Relaxed structures: P63/mmc CrSb(10-10) on Fm-3m PbS(100)

3 cells of CrSb(10-10) on 4 of PbS(100), with [1-210] along [011]; the film is strained by +1.9% and +1.0% in the plane and −1.6% along its normal. The learned potential PET-MAD placed the film on the substrate, for up to three pairs of terminations. DFT then relaxed up to 6 Å on each side of the interface, with the rest of the substrate held and the rest of the film rigid, and the same atoms of each slab alone.

The interface (24 Cr, 32 Pb, 32 S and 24 Sb atoms), relaxed in r2SCAN+rVV10:
112
Lattice="4.2033 0 0 0 16.8133 0 0 0 50.4" pbc="T T F"
Pb 2.106 2.104 7.022
Pb 2.106 6.307 7.022
Pb 2.106 10.51 7.022
Pb 2.106 14.714 7.022
S 0.006 0.008 7.069
S 0.006 4.211 7.069
S 0.006 8.414 7.069
S 0.006 12.618 7.069
S 2.107 2.099 9.8
Pb 0.003 4.201 9.844
S 2.107 6.302 9.8
Pb 0.003 8.404 9.844
S 2.107 10.505 9.8
Pb 0.003 12.607 9.844
S 2.107 14.708 9.8
Pb 0.003 16.811 9.844
S 0 0 12.953
Pb 2.102 2.102 12.953
S 0 4.203 12.953
Pb 2.102 6.305 12.953
S 0 8.407 12.953
Pb 2.102 10.508 12.953
S 0 12.61 12.953
Pb 2.102 14.712 12.953
Pb 0 0 15.925
S 2.102 2.102 15.925
Pb 0 4.203 15.925
S 2.102 6.305 15.925
Pb 0 8.407 15.925
S 2.102 10.508 15.925
Pb 0 12.61 15.925
S 2.102 14.712 15.925
S 0 0 18.897
Pb 2.102 2.102 18.897
S 0 4.203 18.897
Pb 2.102 6.305 18.897
S 0 8.407 18.897
Pb 2.102 10.508 18.897
S 0 12.61 18.897
Pb 2.102 14.712 18.897
Pb 0 0 21.869
S 2.102 2.102 21.869
Pb 0 4.203 21.869
S 2.102 6.305 21.869
Pb 0 8.407 21.869
S 2.102 10.508 21.869
Pb 0 12.61 21.869
S 2.102 14.712 21.869
Pb 2.102 2.131 24.817
Pb 2.102 6.258 24.809
Pb 2.102 10.532 24.817
Pb 2.102 14.763 24.836
S 0.001 0.044 24.915
S 0.001 4.216 24.876
S 0 8.395 24.883
S 0 12.623 24.885
S 2.102 10.478 27.62
S 2.102 14.783 27.633
S 2.102 2.151 27.782
S 2.103 6.295 27.827
Pb 0.001 8.605 27.754
Pb 0.002 12.603 27.795
Pb 0.001 16.612 27.93
Pb 0.001 4.233 28.273
Sb 2.103 1.647 30.271
Sb 2.103 7.044 30.277
Sb 2.103 12.753 30.433
Cr 0.002 0.161 31.262
Cr 0.002 8.537 31.258
Cr 0.002 3.032 31.35
Cr 0.002 5.675 31.369
Cr 0.002 11.351 31.44
Cr 0.002 14.223 31.402
Sb 2.103 9.918 32.457
Sb 2.103 15.612 32.477
Sb 2.103 4.35 32.56
Sb 0.002 1.562 33.73
Sb 0.002 7.151 33.738
Sb 0.002 12.771 33.8
Cr 2.103 0.163 34.909
Cr 2.103 2.961 34.926
Cr 2.103 5.753 34.926
Cr 2.103 8.556 34.906
Cr 2.103 11.341 34.904
Cr 2.103 14.197 34.91
Sb 0.002 4.359 36.103
Sb 0.002 9.964 36.103
Sb 0.002 15.568 36.103
Sb 2.103 1.557 37.285
Sb 2.103 7.162 37.285
Sb 2.103 12.766 37.285
Cr 0.002 0.156 38.468
Cr 0.002 2.958 38.468
Cr 0.002 5.761 38.468
Cr 0.002 8.563 38.468
Cr 0.002 11.365 38.468
Cr 0.002 14.167 38.468
Sb 2.103 4.359 39.65
Sb 2.103 9.964 39.65
Sb 2.103 15.568 39.65
Sb 0.002 1.557 40.831
Sb 0.002 7.162 40.831
Sb 0.002 12.766 40.831
Cr 2.103 0.156 42.014
Cr 2.103 2.958 42.014
Cr 2.103 5.761 42.014
Cr 2.103 8.563 42.014
Cr 2.103 11.365 42.014
Cr 2.103 14.167 42.014
Sb 0.002 4.359 43.196
Sb 0.002 9.964 43.196
Sb 0.002 15.568 43.196

The strained slab of P63/mmc CrSb(10-10) alone (24 Cr and 24 Sb atoms), relaxed in r2SCAN+rVV10:
48
Lattice="4.2033 0 0 0 16.8133 0 0 0 26.88" pbc="T T F"
Sb 2.107 1.546 7.022
Sb 2.107 7.151 7.022
Sb 2.107 12.755 7.022
Cr 0.005 0.172 8.133
Cr 0.005 2.921 8.133
Cr 0.005 5.776 8.133
Cr 0.005 8.526 8.133
Cr 0.005 11.381 8.133
Cr 0.005 14.13 8.133
Sb 2.107 4.349 9.215
Sb 2.107 9.953 9.215
Sb 2.107 15.557 9.215
Sb 0.005 1.546 10.528
Sb 0.005 7.151 10.528
Sb 0.005 12.755 10.528
Cr 2.107 0.134 11.661
Cr 2.107 2.959 11.661
Cr 2.107 5.739 11.661
Cr 2.107 8.563 11.661
Cr 2.107 11.343 11.661
Cr 2.107 14.168 11.661
Sb 0.005 4.349 12.849
Sb 0.005 9.953 12.849
Sb 0.005 15.557 12.849
Sb 2.107 1.546 14.031
Sb 2.107 7.151 14.031
Sb 2.107 12.755 14.031
Cr 0.005 0.145 15.213
Cr 0.005 2.947 15.213
Cr 0.005 5.75 15.213
Cr 0.005 8.552 15.213
Cr 0.005 11.354 15.213
Cr 0.005 14.156 15.213
Sb 2.107 4.349 16.395
Sb 2.107 9.953 16.395
Sb 2.107 15.557 16.395
Sb 0.005 1.546 17.577
Sb 0.005 7.151 17.577
Sb 0.005 12.755 17.577
Cr 2.107 0.145 18.759
Cr 2.107 2.947 18.759
Cr 2.107 5.75 18.759
Cr 2.107 8.552 18.759
Cr 2.107 11.354 18.759
Cr 2.107 14.156 18.759
Sb 0.005 4.349 19.941
Sb 0.005 9.953 19.941
Sb 0.005 15.557 19.941
